Relaxed point defects in ThNb6Sn6 (P6/mmm)

Each is one defect in a periodic cell, named by the atoms that it adds and removes. Nearby atoms may have rearranged, and its site needn't be the most stable one. Unless it was free, the lattice is the bulk crystal's, which may come from another functional.

One interstitial O atom (Nb6OSn6Th), relaxed in r2SCAN with the lattice free:
14
Lattice="-2.9339 -5.1034 0.0579 -5.8678 0 0 0 0.1113 -9.7028" pbc="T T T"
Th -5.868 0.018 -9.683
O -2.934 -3.252 -8.477
Nb -7.355 -2.561 -7.196
Nb -4.38 -2.561 -7.196
Nb -2.934 0.038 -7.215
Sn -5.868 -0.099 -6.22
Sn -5.868 -3.338 -4.777
Sn -2.934 -1.701 -4.815
Sn -2.934 -5.051 -3.18
Nb -5.868 -5.047 -2.41
Nb -4.4 -2.496 -2.366
Nb -1.467 -2.496 -2.366
Sn -5.868 -3.416 0.011
Sn -2.934 -1.478 -0.044
